Relaxed surfaces of MnB2 (P6/mmm)

Miller indices refer to the conventional cell with roughly a = 3.0 Å, c = 3.0 Å. A slab's termination, or an adsorbate's site, needn't be the most stable one. Unless it was free, the lattice is the bulk crystal's, which may come from another functional.

A (20-23) slab (28 B and 14 Mn atoms, net moment 1.3 μB), relaxed in r2SCAN with the first 15 atoms held:
42
Lattice="3.0051 0 0 1.5025 9.8713 0 0 0 25.2948" pbc="T T F"
B 3.005 7.365 10.989
Mn 3.005 9.661 11.121
B 1.503 2.086 11.254
B 3.005 1.4 11.785
Mn 3.005 3.696 11.918
B 3.005 5.993 12.05
B 1.503 5.306 12.581
Mn 1.503 7.603 12.714
B 3.005 0.028 12.846
B 3.005 9.213 13.377
Mn 1.503 1.638 13.51
B 1.503 3.934 13.643
B 3.005 3.248 14.174
Mn 3.005 5.544 14.306
B 3.005 7.841 14.439
Mn 3.005 0.203 7.224
B 3.005 2.464 7.41
B 1.503 1.75 7.626
Mn 1.503 3.918 8.023
B 1.503 6.255 8.16
B 3.005 5.566 8.418
B 1.503 0.239 8.816
Mn 3.005 7.757 8.768
B 1.503 9.427 9.369
Mn 3.005 1.835 9.571
B 3.005 4.176 9.643
B 1.503 3.475 10.2
Mn 1.503 5.728 10.361
B 1.503 8.055 10.449
B 1.503 7.14 15.01
Mn 1.503 9.467 15.057
B 3.005 1.854 15.217
B 1.503 1.162 15.777
Mn 1.503 3.497 15.818
B 1.503 5.782 16.181
B 3.005 5.091 16.717
Mn 3.005 7.44 16.675
B 3.005 9.648 16.991
B 1.503 8.959 17.251
Mn 3.005 1.453 17.404
B 3.005 3.634 17.67
B 1.503 2.905 17.931

A (22-41) slab (32 B and 16 Mn atoms), relaxed in r2SCAN:
48
Lattice="5.205 0 0 2.6025 6.2245 0 0 0 25.9449" pbc="T T F"
B 5.2 2.704 7.718
Mn 5.2 5.935 7.673
B 0.835 1.195 7.889
B 4.361 1.196 7.89
Mn 2.598 2.559 8.3
B 4.331 4.036 8.489
B 6.069 4.036 8.488
Mn 2.598 5.515 8.946
B 1.726 0.806 9.36
B 3.47 0.806 9.36
Mn 5.2 2.197 9.825
B 1.726 3.686 10.017
B 3.47 3.686 10.017
Mn 5.2 5.151 10.398
B 0.863 0.382 10.793
B 4.333 0.382 10.793
Mn 2.598 1.864 11.173
B 4.331 3.336 11.51
B 6.07 3.336 11.51
Mn 2.598 4.777 11.841
B 1.73 0.025 12.247
B 3.466 0.025 12.247
Mn 5.201 1.489 12.625
B 1.729 2.953 12.974
B 3.468 2.953 12.974
Mn 5.201 4.418 13.324
B 3.467 5.882 13.702
B 6.935 5.882 13.702
Mn 2.598 1.13 14.107
B 4.331 2.571 14.439
B 6.07 2.571 14.438
Mn 2.598 4.043 14.775
B 4.334 5.525 15.156
B 6.068 5.526 15.155
Mn 5.201 0.756 15.55
B 1.726 2.221 15.932
B 3.47 2.221 15.932
Mn 5.202 3.71 16.123
B 3.47 5.101 16.588
B 6.931 5.1 16.589
Mn 2.596 0.393 17.003
B 0.864 1.87 17.459
B 4.331 1.871 17.461
Mn 2.597 3.348 17.647
B 4.359 4.71 18.059
B 6.038 4.712 18.058
B 5.201 3.203 18.231
Mn 2.598 6.197 18.275

A (10-12) slab (36 B and 18 Mn atoms, net moment 2.4 μB), relaxed in r2SCAN with the first 24 atoms held:
54
Lattice="3.0051 0 0 0 12.0355 0 0 0 26.9061" pbc="T T F"
Mn 1.503 0.781 11.058
Mn 1.503 6.798 11.058
B 1.503 3.039 11.494
B 1.503 9.057 11.494
B 0 2.289 11.929
B 0 8.307 11.929
Mn 0 4.547 12.365
Mn 0 10.565 12.365
B 0 0.788 12.8
B 0 6.806 12.8
B 1.503 0.038 13.235
B 1.503 6.056 13.235
Mn 1.503 2.296 13.671
Mn 1.503 8.314 13.671
B 1.503 4.555 14.106
B 1.503 10.573 14.106
B 0 3.805 14.541
B 0 9.822 14.541
Mn 0 0.045 14.977
Mn 0 6.063 14.977
B 0 2.304 15.412
B 0 8.322 15.412
B 1.503 1.554 15.848
B 1.503 7.571 15.848
Mn 0 1.728 7.279
B 0 3.943 7.734
B 1.503 3.213 7.882
Mn 1.503 5.305 8.53
Mn 1.503 11.442 8.482
B 1.503 1.623 8.887
B 1.503 7.594 8.961
B 0 6.873 9.129
B 0 0.837 9.324
Mn 0 3.05 9.799
Mn 0 8.982 9.775
B 0 11.291 10.131
B 0 5.342 10.175
B 1.503 4.575 10.641
B 1.503 10.54 10.575
Mn 1.503 9.85 16.233
Mn 1.503 3.813 16.294
B 1.503 0.021 16.684
B 1.503 6.067 16.852
B 0 11.295 17.153
B 0 5.318 17.29
Mn 0 1.547 17.47
Mn 0 7.616 17.549
B 0 3.783 18.072
B 0 9.753 18.176
B 1.503 9.043 18.336
B 1.503 2.973 18.526
Mn 1.503 11.346 18.784
B 1.503 1.43 19.329
B 0 0.683 19.495
